Relaxed surfaces of Ba2Ir3O9 (I23)

Miller indices refer to the conventional cell with roughly a = 9.5 Å. A slab's termination, or an adsorbate's site, needn't be the most stable one. Unless it was free, the lattice is the bulk crystal's, which may come from another functional.

A (510) slab (24 Ba, 36 Ir and 108 O atoms, net moment 0.2 μB), relaxed in r2SCAN with the first 67 atoms held:
168
Lattice="9.4554 0 0 -4.7277 24.0964 0 0 0 28.2106" pbc="T T F"
O 4.727 18.896 11.848
Ir -0.002 19.031 11.874
O 1.945 19.006 12.011
O 4.732 3.023 12.136
Ba 6.517 10.846 12.063
Ir 0.001 12.658 12.119
Ba 7.663 5.987 12.26
O 4.867 5.787 12.547
O 0.139 14.549 12.48
O -1.318 22.216 12.513
O 1.322 22.216 12.513
Ba 2.935 14.35 12.767
Ir 4.729 7.679 12.908
O 0.004 17.313 12.89
O 6.672 1.33 13.016
Ba 1.789 9.491 12.963
Ir 4.726 1.305 13.153
O 0 1.44 13.179
O 2.781 1.273 13.298
O 4.588 9.57 13.31
Ir 1.475 2.751 13.441
Ir 7.979 2.751 13.441
O 1.498 12.246 13.355
O -1.497 12.547 13.417
O 3.23 17.052 13.465
O -3.229 17.353 13.526
O 2.781 4.23 13.584
O -0.14 20.029 13.572
O 0 4.062 13.703
Ir 4.726 4.197 13.729
O 6.672 4.172 13.866
Ba -2.938 20.108 13.918
O 4.732 12.286 13.991
Ir 0.001 21.92 13.974
Ba -1.792 15.249 14.115
O 0.139 23.811 14.335
O 3.41 7.383 14.368
O 6.05 7.383 14.368
O 4.867 15.05 14.402
Ba 2.935 23.612 14.622
O 4.732 2.479 14.745
Ir 4.729 16.941 14.763
Ba 1.789 18.753 14.819
O 6.672 10.593 14.871
Ir 4.726 10.568 15.008
O 0 10.703 15.034
O 2.781 10.535 15.153
O 4.588 18.832 15.165
O 1.498 21.508 15.211
O 7.958 2.218 15.32
Ir -1.476 12.014 15.296
Ir 1.475 12.014 15.296
O -1.497 21.81 15.272
O 1.498 2.519 15.381
O 4.588 5.195 15.427
O 2.781 13.492 15.439
O 0 13.325 15.558
Ir 4.726 13.46 15.584
O 6.672 13.435 15.721
Ba 1.789 5.274 15.773
Ir 4.729 7.086 15.829
O 4.732 21.549 15.847
Ba 2.935 0.415 15.97
O 4.867 8.978 16.19
O 3.41 16.645 16.224
O 6.05 16.645 16.224
O 0.139 0.216 16.257
O -1.382 13.501 7.941
O 1.49 13.6 8.039
O 4.46 16.336 8.268
O 0.119 8.518 8.518
Ba 1.882 16.154 8.451
Ba 2.697 11.511 8.731
O 0.127 11.326 8.803
Ir 4.742 18.122 8.818
O 5.018 19.984 8.983
Ir -0.035 13.23 9.143
Ba -1.857 20.063 9.216
Ba -2.914 15.073 9.338
O 1.993 6.822 9.368
O 4.758 7.003 9.44
O 7.589 6.797 9.48
Ir 0.087 6.862 9.482
O -2.954 17.709 9.518
O -0.163 15.163 9.583
O 2.979 18.236 9.612
Ir 3.27 8.22 9.829
Ir 6.289 8.2 9.765
O 4.737 9.522 9.751
O 7.506 9.685 9.843
O -1.477 22.607 9.834
O 1.475 22.889 9.885
O -0.248 1.467 9.988
Ir -0.053 9.761 10
O 1.929 9.683 10.218
Ba 6.566 1.31 10.327
O -0.002 17.842 10.304
Ba 2.913 20.752 10.429
Ir -0.007 3.231 10.52
O 0.218 5.149 10.557
O 1.327 12.91 10.642
O 0.195 20.59 10.617
O -1.322 12.963 10.65
Ba 3.1 5.043 10.919
O -0.1 8.03 11.039
Ir 0.002 22.507 11.02
O 1.956 16.135 11.14
Ba 1.826 0.168 11.233
Ir 0.003 16.135 11.307
O 4.753 16.291 11.313
O 4.525 0.349 11.399
O 1.641 2.888 11.416
O 7.829 3.366 11.513
O -1.936 16.065 11.477
Ir -3.215 17.583 11.601
Ir 3.236 17.581 11.598
O 3.173 7.704 11.675
O 6.228 8.122 11.694
O -0.186 10.772 11.706
O -1.95 19.104 11.721
Ba 7.667 8.9 16.561
O 4.735 11.751 16.597
O -2.784 19.863 16.714
Ir -0.008 2.122 16.751
Ba 6.429 3.787 16.766
Ir 4.704 19.807 16.896
O -0.209 4.084 16.963
O 6.262 6.664 17.008
O 2.805 19.906 16.987
O 3.203 7.052 17.091
O 0.022 20.019 17.114
Ir -1.471 21.316 17.118
Ir 1.544 21.343 17.138
O -1.483 11.491 17.157
O 1.474 11.796 17.212
O 4.577 14.403 17.308
O 2.867 22.692 17.441
Ir 4.781 22.702 17.425
O -2.775 22.676 17.542
O 0.021 22.488 17.553
Ba 1.849 14.38 17.695
Ir 4.697 16.325 17.73
O -0.002 6.764 17.772
O 8.068 1.862 17.892
O 1.384 1.962 17.886
Ba 2.988 9.815 17.969
O 0.215 9.546 18.145
O 4.878 18.243 18.083
Ba -2.023 18.009 18.229
O 4.843 21.019 18.392
O 1.889 5.073 18.649
Ir -0.007 11.508 18.617
Ba 6.613 13.263 18.551
Ir -0.041 5.069 18.7
O -0.269 13.388 18.7
O 7.508 5.102 18.832
O 6.199 15.94 18.832
O 4.749 5.285 18.861
Ir 3.195 6.461 18.919
Ir 6.242 6.551 18.926
O 3.342 16.11 18.925
O 4.693 7.657 19.35
Ir 0.024 7.941 19.306
O 7.547 7.927 19.254
O 1.936 7.832 19.412
O -1.396 11.172 19.716
O 1.423 11.393 19.713
O -0.003 6.236 20.248

A (100) slab (24 Ba, 36 Ir and 108 O atoms, net moment 2.3 μB), relaxed in r2SCAN with the first 72 atoms held:
168
Lattice="13.3872 0 0 -0.0245 13.356 0 0 0 30.0064" pbc="T T F"
O 6.694 0 12.475
O -0.012 6.678 12.475
Ir 3.341 3.339 12.628
Ir 10.022 10.017 12.628
O 4.609 1.852 12.651
O 2.072 4.826 12.651
O 11.291 8.531 12.651
O 8.753 11.504 12.651
Ba 2.533 -0.001 12.942
Ba 10.854 0.001 12.942
Ba 4.148 6.679 12.942
Ba 9.215 6.677 12.942
O 9.087 2.197 13.097
O 10.981 4.481 13.097
O 2.381 8.876 13.097
O 4.275 11.159 13.097
O 2.189 2.4 13.934
O 4.492 4.278 13.934
O 8.871 9.078 13.934
O 11.173 10.956 13.934
Ba 6.687 2.529 14.088
Ba -0.006 4.149 14.088
Ba 13.368 9.207 14.088
Ba 6.676 10.827 14.088
O 11.52 2.07 14.383
Ir 10.034 3.339 14.404
O 8.549 4.608 14.383
O 4.814 8.748 14.383
Ir 3.328 10.017 14.404
O 1.843 11.286 14.383
O 0 0 14.562
O 6.681 6.678 14.562
O 2.408 0.331 15.74
O 4.274 6.347 15.74
O 9.089 7.009 15.74
O 10.955 13.025 15.74
Ir 12.331 1.051 15.881
Ir 2.297 2.298 15.879
O 4.29 2.404 15.884
O 9.088 2.394 15.88
O 2.391 4.274 15.884
O 10.98 4.284 15.88
Ir 4.385 4.38 15.879
Ir 7.737 5.627 15.881
Ir 5.626 7.729 15.881
Ir 8.978 8.976 15.879
O 2.383 9.072 15.88
O 10.972 9.082 15.884
O 4.274 10.962 15.88
O 9.072 10.952 15.884
Ir 11.066 11.058 15.879
Ir 1.031 12.305 15.881
O 0.318 2.4 16.02
O 6.363 4.278 16.02
O 6.999 9.078 16.02
O 13.045 10.956 16.02
O 0 0 17.202
O 6.681 6.678 17.202
O 11.303 1.852 17.379
Ir 10.034 3.339 17.355
O 8.765 4.826 17.379
O 4.597 8.531 17.379
Ir 3.328 10.017 17.355
O 2.06 11.504 17.379
Ba 4.16 0.001 17.67
Ba 9.227 -0.001 17.67
Ba 2.521 6.677 17.67
Ba 10.841 6.679 17.67
O 2.394 2.197 17.825
O 4.288 4.481 17.825
O 9.075 8.876 17.825
O 10.969 11.159 17.825
O 4.464 8.518 8.09
O 2.193 11.516 8.09
Ir 3.328 10.017 8.309
Ba 3.925 0.078 8.382
O 2.373 2.206 8.421
O 4.308 4.472 8.421
Ba 2.757 6.6 8.382
O 9.112 8.792 8.442
O 10.932 11.242 8.442
Ba 10.813 6.696 8.496
Ba 9.231 13.338 8.496
O 1.896 8.964 9.09
O 4.761 11.07 9.09
O 8.725 2.378 9.25
O 11.344 4.3 9.25
Ba 6.675 9.248 9.417
Ba -0.018 10.786 9.417
O 4.891 2.087 9.605
Ba 0.06 2.65 9.558
Ir 3.341 3.339 9.609
Ba 6.621 4.028 9.558
O 1.79 4.591 9.605
O 11.578 8.777 9.587
Ir 10.022 10.017 9.595
O 8.466 11.258 9.587
O 6.716 0 9.849
O 13.352 6.678 9.849
O 9.159 0.306 10.996
O 10.91 6.372 10.996
O 2.456 6.987 10.973
O 4.201 13.047 10.973
Ir 8.972 2.295 11.121
O 2.4 2.418 11.127
O 10.978 2.366 11.105
O 4.281 4.26 11.127
O 9.09 4.312 11.105
Ir 11.096 4.383 11.121
O 4.272 9.094 11.102
O 9.109 9.097 11.127
O 2.385 10.94 11.102
O 10.935 10.937 11.127
Ir 5.64 1.034 11.165
Ir 1.041 5.644 11.165
Ir 12.341 7.746 11.166
Ir 2.261 8.961 11.166
Ir 4.396 11.073 11.166
Ir 7.702 12.288 11.166
O 0.278 9.151 11.344
O 6.378 10.883 11.344
O 6.991 2.466 11.397
O 13.077 4.212 11.397
O 8.814 2.399 18.601
O 11.255 4.279 18.601
O 2.099 9.083 18.602
O 4.558 10.951 18.602
Ba -0.005 2.4 18.928
Ba 6.686 4.278 18.928
Ba 6.72 9.065 18.926
Ba 13.324 10.969 18.926
Ir 3.341 3.339 19.09
O 11.568 8.765 19.094
O 8.476 11.269 19.094
O 4.843 2.101 19.181
O 1.838 4.577 19.181
Ir 10.022 10.017 19.238
O 6.678 0.051 19.332
O 0.003 6.627 19.332
O 9.096 8.99 20.402
O 10.948 11.044 20.402
Ir 8.99 2.229 20.503
Ir 11.079 4.449 20.503
O 2.386 6.995 20.541
Ir 2.281 8.912 20.501
Ir 4.376 11.122 20.501
O 4.271 13.039 20.541
O 9.053 0.309 20.556
O 2.477 2.357 20.578
O 4.204 4.321 20.578
O 11.015 6.369 20.556
Ir 12.381 7.715 20.583
Ir 7.663 12.319 20.583
Ir 5.64 1.092 20.716
O 7.087 2.38 20.734
O 10.913 2.491 20.657
O 9.155 4.187 20.657
O 12.981 4.298 20.734
Ir 1.041 5.586 20.716
O 0.369 9.024 20.709
O 4.216 9.184 20.672
O 2.441 10.85 20.672
O 6.287 11.01 20.709
O -0.002 6.686 21.896
O 6.659 13.348 21.896
Ir 3.341 3.339 21.976
O 4.681 2.055 22.061
O 2 4.623 22.061

A (312) slab (24 Ba, 36 Ir and 108 O atoms, net moment 2.7 μB), relaxed in r2SCAN with the first 90 atoms held:
168
Lattice="8.1948 0 0 -2.7351 20.4093 0 0 0 32.3989" pbc="T T F"
O 7.391 5.502 12.063
Ba 4.395 5.648 12.113
O -0.201 19.151 12.297
Ir -0.892 13.321 12.351
Ir -1.905 20.151 12.491
O 5.776 14.56 12.627
O 0.741 7.563 12.777
Ir 3.55 17.874 12.812
O 0.31 14.718 12.926
O 7.402 0.784 12.979
O 1.853 1.323 12.951
O 3.047 14.376 12.954
Ba 4.398 0.68 13.071
O 6.086 7.639 13.14
Ir 0.82 5.621 13.209
Ba -1.069 16.914 13.338
O 1.925 16.932 13.488
O 0.633 3.698 13.632
Ba 5.799 10.174 13.683
O 3.474 3.412 13.884
O 4.594 16.696 13.965
O -0.868 12.472 14.145
O 2.513 5.931 14.182
Ir 4.574 14.729 14.158
O 3.38 19.199 14.268
O -2.005 19.563 14.391
Ir 1.842 2.477 14.554
O 5.246 5.459 14.591
O 4.653 12.786 14.59
Ba 1.658 12.933 14.64
O -0.203 6.026 14.824
Ir 7.301 0.197 14.878
Ir 6.288 7.027 15.018
O 5.773 1.435 15.154
Ir 3.548 4.75 15.339
O 6.198 14.848 15.304
O 3.045 1.251 15.481
O 0.308 1.593 15.453
O 4.664 8.069 15.506
O -0.884 8.608 15.478
Ba 1.66 7.965 15.598
Ir 6.277 12.906 15.736
O 3.349 14.924 15.667
Ba 7.124 3.79 15.866
O 1.923 3.807 16.015
O 6.09 10.983 16.159
Ba 3.062 17.459 16.21
O 0.737 10.697 16.411
O 4.592 3.571 16.493
Ir 4.572 1.604 16.685
O -0.224 13.216 16.709
O 4.589 19.757 16.672
O 3.378 6.074 16.795
O 6.188 6.438 16.918
Ir -0.895 9.761 17.081
O 2.508 12.744 17.118
O 1.916 20.071 17.117
Ba -1.08 20.218 17.167
Ir 4.563 7.481 17.405
O 5.254 13.311 17.351
Ir 3.55 14.311 17.545
O 3.036 8.72 17.681
O 6.196 1.723 17.831
Ir 0.811 12.035 17.866
O 0.307 8.536 18.008
O 5.765 8.878 17.98
O 1.927 15.353 18.033
O 4.573 15.893 18.005
Ba -1.077 15.249 18.125
O 3.346 1.799 18.194
Ir 3.54 20.191 18.263
Ba 4.386 11.075 18.393
O -0.815 11.092 18.542
Ba 3.059 4.334 18.737
O 3.353 18.267 18.686
O -2.001 17.982 18.938
O 1.854 10.856 19.02
O 7.968 0.091 19.236
O 4.587 6.632 19.2
Ir 1.834 8.889 19.212
O 0.64 13.359 19.322
O 3.45 13.723 19.445
O 1.913 6.946 19.644
Ir 4.562 17.046 19.608
O -0.229 20.029 19.645
Ba 7.113 7.093 19.695
O 5.252 0.186 19.878
Ir 1.826 14.766 19.932
Ir 3.548 1.187 20.072
O 0.298 16.004 20.208
O 1.674 1.252 7.902
O 0.733 13.551 8.208
Ba 0.261 15.938 8.822
O 6.077 9.22 8.9
O 5.438 11.9 9.022
O 1.759 18.111 9.107
O 0.953 4.576 9.197
Ir 1.845 0.342 9.323
O -0.179 11.242 9.536
Ir 4.704 8.212 9.709
Ba 4.262 18.633 9.712
O -0.899 18.762 9.676
O 2.422 11.931 9.81
Ir 0.827 12.86 9.902
Ir 1.586 6.049 9.957
O 0.31 7.403 10.037
O 3.554 0.154 10.094
Ir 6.216 10.721 10.132
O 5.813 6.914 10.362
O 3.021 7.358 10.363
O 1.867 14.507 10.386
O 0.351 0.369 10.504
O -0.79 13.927 10.454
O 4.391 9.855 10.594
Ba 4.337 13.658 10.572
Ir 0.827 18.659 10.653
Ba 1.529 9.713 10.837
O 0.54 16.772 11.165
Ba 0.272 2.944 11.252
O 3.474 16.548 11.336
O -1.064 9.431 11.411
O 1.924 5.072 11.603
Ir -0.904 7.436 11.605
O 2.521 19.045 11.61
O 6.077 11.944 11.706
O 0.711 12.281 11.86
Ir 1.853 15.593 12.043
O 5.241 18.566 12.019
O 3.461 8.985 20.374
Ir -1.918 19.3 20.444
O 1.918 2.213 20.492
O 4.565 2.795 20.52
O 5.799 15.764 20.493
O 3.017 16.192 20.574
Ba 7.104 2.078 20.653
O 0.597 9.047 20.689
Ir 3.509 7.037 20.8
Ba 1.684 18.468 21.049
O 4.649 18.339 21.06
O 3.147 5.155 21.218
Ba 0.339 11.639 21.315
O 6.072 4.862 21.483
O -0.906 18.08 21.523
O 5.22 7.308 21.829
O 1.869 13.925 21.754
Ir -0.902 16.147 21.772
O 0.733 0.211 21.887
O 3.435 0.697 21.937
Ir 4.372 3.983 22.077
O -0.221 6.826 22.177
O -0.792 14.217 22.223
Ba 4.265 14.73 22.291
Ir 1.712 1.768 22.366
O 2.469 7.463 22.415
Ir 0.716 8.588 22.668
O 0.256 2.851 22.789
O -0.886 9.516 22.786
O 1.826 10.132 22.851
O 2.928 3.068 23.001
Ir 6.303 6.075 22.982
Ba 4.196 9.283 23.047
Ir 0.838 14.922 23.119
O 4.671 5.075 23.615
Ba 1.455 5.285 23.583
O -0.545 16.223 23.628
O 2.298 15.159 24.087
O 0.908 7.987 24.357
O 7.11 5.83 24.521

A (501) slab (24 Ba, 36 Ir and 108 O atoms, net moment 3.2 μB), relaxed in r2SCAN with the first 84 atoms held:
168
Lattice="9.4554 0 0 4.7277 24.1372 0 0 0 29.7629" pbc="T T F"
Ir 4.729 7.82 12.346
Ba 7.663 17.157 12.305
O 9.316 22.315 12.298
O 6.226 6.52 12.444
O 4.727 14.187 12.439
O 4.867 17.498 12.378
O 7.509 14.361 12.548
Ba 6.517 22.026 12.505
O 11.4 14.078 12.603
Ir 9.454 14.215 12.573
O 9.459 5.949 12.727
O 3.23 6.58 12.746
Ir 3.251 4.64 12.981
Ir 6.203 4.64 12.981
O 3.23 2.701 13.215
O 9.459 3.332 13.234
O 12.236 19.057 13.413
Ir 4.726 19.203 13.388
O 6.672 19.34 13.358
O 6.226 2.761 13.517
Ba 11.245 11.392 13.456
O 9.455 19.232 13.522
Ir 4.729 1.461 13.615
O 9.595 15.92 13.583
O 4.588 11.103 13.663
Ba 12.391 16.261 13.656
O 3.41 0 13.906
O 6.05 0 13.906
Ba 7.663 7.876 14.157
O 4.867 8.218 14.23
O 9.316 13.034 14.15
Ir 9.456 22.676 14.198
O 4.727 4.906 14.291
O 10.954 21.376 14.296
Ir 9.454 4.934 14.425
O 7.509 5.08 14.399
Ba 6.517 12.746 14.357
O 1.945 4.798 14.455
O 4.732 20.805 14.579
O 7.958 21.436 14.598
Ir 7.979 19.497 14.832
Ir 10.93 19.497 14.832
O 7.958 17.558 15.067
O 4.732 18.188 15.086
Ir 4.726 9.922 15.24
O 6.672 10.059 15.21
Ba 1.79 2.111 15.308
O 2.781 9.776 15.265
O 9.595 6.639 15.435
O 9.455 9.951 15.374
O 10.954 17.617 15.369
O 4.588 1.822 15.514
Ba 2.935 6.98 15.508
Ir 9.456 16.318 15.467
O 8.137 14.856 15.758
O 10.778 14.856 15.758
O 9.316 3.753 16.002
Ir 9.456 13.395 16.05
Ba 12.391 22.732 16.009
O 10.954 12.095 16.148
O 9.455 19.762 16.143
O 9.595 23.074 16.082
Ba 6.517 3.465 16.209
O 6.672 19.654 16.307
Ir 4.726 19.79 16.277
O 12.236 19.936 16.251
O 4.732 11.524 16.431
O 7.958 12.155 16.45
Ir 7.979 10.216 16.684
Ir 10.93 10.216 16.684
O 7.958 8.277 16.919
O 4.732 8.908 16.938
O 2.781 0.496 17.117
Ir 4.726 0.641 17.092
O 6.672 0.778 17.061
O 9.455 0.67 17.226
O 10.954 8.337 17.22
Ba 6.517 16.967 17.16
Ir 9.456 7.037 17.319
O 4.867 21.495 17.287
O 9.316 16.679 17.366
Ba 7.663 21.837 17.36
O 1.322 5.575 17.61
O 8.137 5.575 17.61
O 9.211 14.944 8.12
Ba 6.507 15.168 8.121
O 4.409 16.543 8.606
Ba 11.321 16.29 8.863
O 11.34 13.733 9.632
O 7.52 13.538 9.692
Ir 9.407 13.794 9.664
O 4.745 13.705 9.84
O 5.961 18.431 9.879
O 5.88 21.607 9.877
Ir 5.061 20.053 10.204
O 12.975 18.645 10.258
Ir 4.661 17.047 10.428
O 9.675 2.564 10.634
O 6.188 15.781 10.606
Ba 2.882 2.356 10.664
O 9.511 15.272 10.896
O 3.172 15.845 10.955
Ir 3.234 13.861 11.097
Ir 6.205 13.866 11.137
O 3.357 11.987 11.402
O 9.457 12.718 11.356
O 1.935 4.473 11.516
O 7.564 4.26 11.564
Ir 9.495 4.265 11.575
O 6.207 12.021 11.589
O 4.892 1.201 11.742
Ba 7.48 1.638 11.7
O 4.713 4.327 11.716
O 3.543 9.263 11.827
Ir 4.796 10.75 11.802
Ba 11.134 20.578 11.751
O 5.995 9.225 11.852
O 4.397 20.595 11.916
O 4.526 18.54 17.804
O 1.526 2.824 17.926
Ir 9.451 4.143 17.933
O 9.443 10.504 17.929
Ba 2.841 13.326 18.049
O 9.6 13.738 17.968
Ba 11.157 18.371 18.025
O 6.688 10.41 18.139
Ir 4.761 10.53 18.058
O 2.802 10.603 18.077
O 4.714 2.223 18.303
O 7.92 2.905 18.31
Ir 7.976 0.933 18.528
Ir 1.47 0.954 18.521
O 12.644 23.116 18.7
O 9.463 23.802 18.823
Ir 9.455 15.47 18.914
O 7.48 15.334 19.006
O 11.422 15.676 18.958
O 6.248 23.192 19.086
Ir 4.707 21.92 19.219
O 4.812 11.899 19.274
Ba 7.583 12.582 19.268
O 4.614 15.417 19.303
O 12.868 20.448 19.458
O 5.999 20.465 19.525
Ba 2.88 4.078 19.563
Ir 4.732 18.968 19.662
O 9.449 1.21 19.826
O 9.684 4.403 19.792
O 2.733 1.455 20.03
O 6.072 17.614 19.986
O 6.704 1.069 20.113
Ir 4.717 1.26 20.062
O 9.397 17.059 20.075
O 12.644 17.95 20.21
Ir 3.188 16.103 20.477
O 9.559 14.507 20.646
Ir 6.188 15.732 20.553
Ba 7.549 3.349 20.745
Ba 11.274 22.626 20.699
O 4.886 2.976 20.881
O 6.284 14 21.023
O 4.463 22.399 21.031
O 4.541 0.01 21.491
Ba 6.597 23.753 21.505
O 4.627 16.022 21.726
Ir 9.412 16.074 21.716
O 7.567 16.192 21.929
O 11.28 16.257 21.862

A (431) slab (24 Ba, 36 Ir and 108 O atoms, net moment 4.5 μB), relaxed in r2SCAN with the first 70 atoms held:
168
Lattice="8.1948 0 0 2.6998 27.7983 0 0 0 29.1607" pbc="T T F"
O 4.653 20.86 12.136
Ir 7.32 6.853 12.163
O 8.012 2.491 12.309
O 5.266 1.888 12.423
Ba 4.406 8.669 12.547
Ir 7.312 14.768 12.57
O 3.353 27.688 12.58
O 7.4 8.765 12.662
Ba 5.799 18.176 12.801
O 6.194 27.586 12.947
Ir 6.277 21.585 13.032
O 3.056 6.307 13.235
O 1.874 8.828 13.191
O 4.573 25.326 13.304
Ir 3.568 1.702 13.437
O 5.785 6.603 13.399
O 8.936 15.493 13.466
O 8.522 6.331 13.609
O 10.122 24.89 13.622
Ir 4.583 5.119 13.679
O 6.086 15.755 13.729
O 7.971 22.375 13.678
O 6.208 3.978 13.839
O 1.87 12.87 13.79
Ir 3.55 23.75 13.781
Ba 7.118 24.852 13.755
O 3.398 3.606 13.935
O 7.391 13.376 13.992
Ba 4.395 13.526 13.954
Ir 4.562 27.167 14.019
O 5.254 22.805 14.165
O 2.508 22.203 14.278
Ba 7.144 1.185 14.402
Ir 1.854 7.284 14.426
O 6.09 20.204 14.435
O 1.943 1.281 14.517
Ba 8.537 10.691 14.657
O 8.931 20.102 14.802
Ir 9.015 14.101 14.887
O 4.612 1.344 15.047
O 8.493 26.621 15.09
O 7.311 17.842 15.159
O 3.479 8.009 15.321
Ir 9.005 22.017 15.293
O 3.027 26.917 15.254
O 2.513 14.891 15.534
O 4.664 17.405 15.478
Ir 10.02 25.433 15.534
O 5.764 26.646 15.464
O 4.607 5.386 15.646
O 8.824 8.271 15.584
Ir 6.288 16.266 15.637
Ba 9.855 17.368 15.611
O 3.45 24.293 15.695
O 1.933 5.892 15.847
Ba 7.133 6.042 15.809
O 8.835 23.92 15.79
Ir 7.3 19.683 15.874
O 7.992 15.321 16.02
O 5.246 14.719 16.133
O 8.828 12.72 16.29
Ba 4.386 21.499 16.257
Ir 7.292 27.598 16.281
O 7.38 21.595 16.373
Ba 3.079 3.207 16.512
Ir 3.557 6.617 16.742
O 3.474 12.618 16.658
O 3.036 19.137 16.945
O 10.049 21.658 16.902
O 1.853 10.358 17.015
O 7.133 2.506 7.264
O 6.297 10.032 7.991
O 7.219 7.386 8.353
Ba 1.471 8.072 8.624
O 4.983 15.187 8.624
O 4.536 7.957 8.737
O 7.807 16.366 8.715
Ir 7.326 2.329 8.95
O 4.205 22.151 8.95
Ir 6.17 8.723 9.233
Ba 5.677 5.519 9.254
O 4.586 12.574 9.566
O 0.853 2.543 9.683
Ir 6.343 16.125 9.68
O 5.806 2.895 9.937
O 7.959 9.513 9.93
Ba 7.175 11.962 9.889
O 1.953 12.141 9.93
Ir 3.621 11.051 10.122
O 4.541 27.739 10.129
O 7.362 0.778 10.253
Ir 4.602 14.412 10.302
Ba 4.323 0.666 10.424
O 2.492 9.463 10.466
O 5.29 10.06 10.49
Ba 1.577 15.868 10.493
Ir 4.476 22.227 10.64
O 6.032 7.417 10.8
O 4.7 16.329 10.801
O 0.764 7.277 11.079
Ba 3.193 25.733 11.064
Ir 0.876 1.227 11.154
O 8.506 13.807 11.335
O 7.331 5.027 11.373
O 7.364 16.366 11.355
Ir 9.018 9.213 11.589
O 3.1 14.094 11.616
O 6.049 22.878 11.598
O 2.561 2.041 11.784
O 4.672 4.6 11.755
Ir 1.81 12.586 11.826
O 5.802 13.77 11.77
O 3.261 23.208 11.828
Ir 6.288 3.463 11.928
Ba 1.654 4.531 11.97
O 3.362 11.392 12.007
O 7.298 20.347 12.034
O 8.757 11.115 12.075
Ba 9.749 21.057 12.244
O 5.753 19.458 17.08
O 6.137 0.459 17.214
O 7.322 9.832 17.193
Ir 3.584 14.589 17.238
Ir 4.597 17.945 17.322
O 8.479 18.962 17.307
O 3.376 0.749 17.473
O 5.278 7.34 17.461
Ir 9.005 8.78 17.481
O 6.155 16.798 17.516
Ba 4.421 9.803 17.566
O 10.096 25.604 17.552
Ir 1.824 12.25 17.66
O 3.366 16.504 17.691
O 7.446 26.259 17.653
Ba 4.357 26.481 17.708
O 2.52 7.85 17.881
O 8.025 7.159 18.045
Ir 9.794 20.085 17.982
O 3.206 5.247 18.134
O 1.919 14.121 18.159
Ba 7.097 14.096 18.202
Ba 8.553 23.468 18.301
O 6.187 5.078 18.735
O 4.565 14.246 18.699
Ir 9.041 26.88 18.714
O 4.524 2.899 18.861
O 5.966 11.581 18.897
O 8.601 11.978 18.936
Ir 7.412 10.464 19.026
O 10.587 27.793 19.032
Ir 6.365 7.075 19.148
O 1.878 2.254 19.254
Ir 3.592 1.173 19.418
O 9.013 9.339 19.417
O 9.363 21.026 19.422
Ir 4.44 4.815 19.51
O 6.183 8.976 19.49
Ba 6.997 2.357 19.553
O 5.37 0.41 19.817
O 8.702 25.536 19.829
O 5.42 27.478 19.905
O 4.66 6.66 20.062
Ba 1.702 6.983 20.147
O 7.359 6.711 20.607
Ir 1.948 3.194 20.9
O 3.027 4.72 20.898
O 3.501 2.072 21.142
O 0.405 3.217 21.698
